Relaxed point defects in As2O5 (P212121)

Each is one defect in a periodic cell, named by the atoms that it adds and removes. Nearby atoms may have rearranged, and its site needn't be the most stable one. Unless it was free, the lattice is the bulk crystal's, which may come from another functional.

Ge in place of one As atom (As23GeO60, charge +1), loosely relaxed in r2SCAN:
84
Lattice="-8.4995 0 -4.6417 0 8.6869 -4.6417 8.4995 0 -9.2834" pbc="T T T"
O 0.737 6.375 -16.762
As 1.14 7.804 -15.684
O 2.422 6.622 -15.127
O -0.201 7.319 -14.621
As 4.001 6.847 -14.48
O 4.224 8.515 -14.19
O -0.003 4.593 -13.717
O -0.844 2.172 -13.277
As -0.29 6.222 -13.334
O 4.033 5.806 -13.149
O 6.546 6.459 -13.021
O -1.913 6.496 -12.934
O 1.96 2.19 -12.476
O 0.984 6.451 -12.267
As 5.52 5.191 -12.173
As 0.332 1.909 -12.104
As -2.95 5.191 -12.145
O 2.67 8.324 -12.118
O -5.816 8.472 -11.898
O -0.038 0.243 -11.81
O -4.211 4.13 -11.358
O 4.271 4.142 -11.365
O -1.545 4.688 -11.143
O 6.915 4.727 -11.144
As 1.315 7.803 -11.061
As 4.578 2.508 -10.972
O -3.261 6.553 -10.959
O 5.165 6.581 -10.999
O 0.17 2.867 -10.726
O -2.367 2.189 -10.597
O 6.206 2.217 -10.571
O -6.055 6.506 -10.305
O 2.37 6.511 -10.3
O -0.171 7.17 -10.164
O 1.692 0.435 -9.978
O 3.369 2.306 -9.824
As -1.309 3.477 -9.833
As 7.239 3.521 -9.832
As 3.982 6.798 -9.82
As -4.442 6.913 -9.825
O -4.192 8.573 -9.606
O 4.182 8.458 -9.467
O -0.037 4.525 -9.007
O -2.683 4.036 -8.823
O 5.839 3.99 -8.81
As -0.249 6.196 -8.795
As 2.97 0.884 -8.734
O -0.987 2.125 -8.606
O 4.083 5.806 -8.458
O -4.352 5.95 -8.44
O -1.821 6.537 -8.251
O -6.199 8.18 -8.077
O 1.859 2.135 -7.981
O -4.099 1.543 -7.858
O 4.432 1.437 -7.758
O 1.029 6.52 -7.732
As 0.247 1.846 -7.501
As -2.91 5.256 -7.516
O 0.059 0.168 -7.239
O -4.201 4.221 -6.759
As -3.993 2.55 -6.512
O -1.559 4.676 -6.471
As 4.517 2.463 -6.424
As 1.323 7.695 -6.423
O -3.249 6.601 -6.294
O -8.3 2.939 -6.165
O 0.137 2.79 -6.106
O -2.414 2.172 -5.98
O -0.114 7.046 -5.501
O 3.245 2.165 -5.359
O -5.244 2.337 -5.402
As -1.34 3.423 -5.189
O 1.539 0.268 -5.043
O -6.906 0.101 -4.648
O -0.069 4.45 -4.357
O -2.721 3.931 -4.157
As 2.925 0.873 -4.088
Ge -5.33 1.1 -4.108
As -0.329 6.113 -4.108
O -0.976 2.032 -3.968
O 1.859 2.177 -3.365
O -4 1.383 -2.943
As 0.267 1.881 -2.835
O 0.094 0.266 -2.258

Ge in place of one As atom (As23GeO60, atomic moments summing to 0.9 μB), loosely relaxed in r2SCAN:
84
Lattice="-8.4995 0 -4.6417 0 8.6869 -4.6417 8.4995 0 -9.2834" pbc="T T T"
O 2.671 8.337 -16.678
As 1.303 7.801 -15.688
O 2.372 6.52 -14.888
O -0.155 7.168 -14.771
As 3.994 6.832 -14.447
O 4.195 8.511 -14.18
O -0.022 4.525 -13.694
As -0.241 6.189 -13.393
O -1.003 2.164 -13.191
O 4.113 5.893 -13.048
O -1.842 6.508 -12.911
O 6.652 6.508 -12.912
O 1.841 2.194 -12.584
O 1.004 6.465 -12.292
As -2.922 5.216 -12.151
As 0.263 1.864 -12.115
As 5.576 5.217 -12.145
O -5.794 8.376 -12.065
O 2.701 8.366 -12.06
O 0.049 0.178 -11.856
O -4.207 4.161 -11.373
O 4.306 4.179 -11.337
O -1.532 4.628 -11.183
O 6.971 4.655 -11.166
As 4.518 2.503 -11.06
As 1.321 7.805 -11.061
O -3.22 6.522 -10.906
O 5.263 6.559 -10.903
O 0.133 2.773 -10.694
O -2.408 2.171 -10.568
O 6.121 2.186 -10.561
O -6.083 6.526 -10.308
O 2.405 6.528 -10.294
O -0.14 7.144 -10.15
O 3.273 2.238 -9.945
As -1.319 3.464 -9.827
As 7.189 3.467 -9.821
As 4.013 6.841 -9.811
As -4.47 6.854 -9.824
O 1.559 0.336 -9.739
O -4.253 8.5 -9.554
O 4.201 8.521 -9.543
O -0.041 4.522 -9.035
O -2.701 4.051 -8.853
O 5.796 4.051 -8.855
As -0.244 6.191 -8.759
As 2.944 0.891 -8.732
O -1.017 2.144 -8.559
O -4.384 5.893 -8.432
O 4.112 5.904 -8.411
O -1.841 6.525 -8.262
O 1.855 2.162 -7.96
O -4.11 1.566 -7.851
O 4.406 1.522 -7.809
O 1.016 6.462 -7.671
O -7.506 6.457 -7.643
As 0.243 1.852 -7.485
As -2.928 5.237 -7.516
O 0.051 0.172 -7.221
O -4.198 4.195 -6.732
As -4.013 2.52 -6.454
O -1.541 4.675 -6.518
As 4.498 2.496 -6.431
As 1.319 7.79 -6.43
O -3.262 6.57 -6.27
O -8.356 2.775 -6.091
O 0.14 2.797 -6.089
O -2.404 2.196 -5.97
O -0.135 7.123 -5.509
O 3.231 2.222 -5.352
O -5.257 2.266 -5.376
As -1.332 3.469 -5.195
O -6.961 0.296 -5.133
O 1.546 0.315 -5.094
O -0.043 4.508 -4.391
O -2.71 4.036 -4.202
Ge -5.53 0.922 -4.103
As 2.93 0.895 -4.106
As -0.247 6.178 -4.111
O -1.018 2.13 -3.947
O 1.836 2.158 -3.339
O -4.059 1.543 -3.138
As 0.229 1.839 -2.855
O 0.045 0.155 -2.602
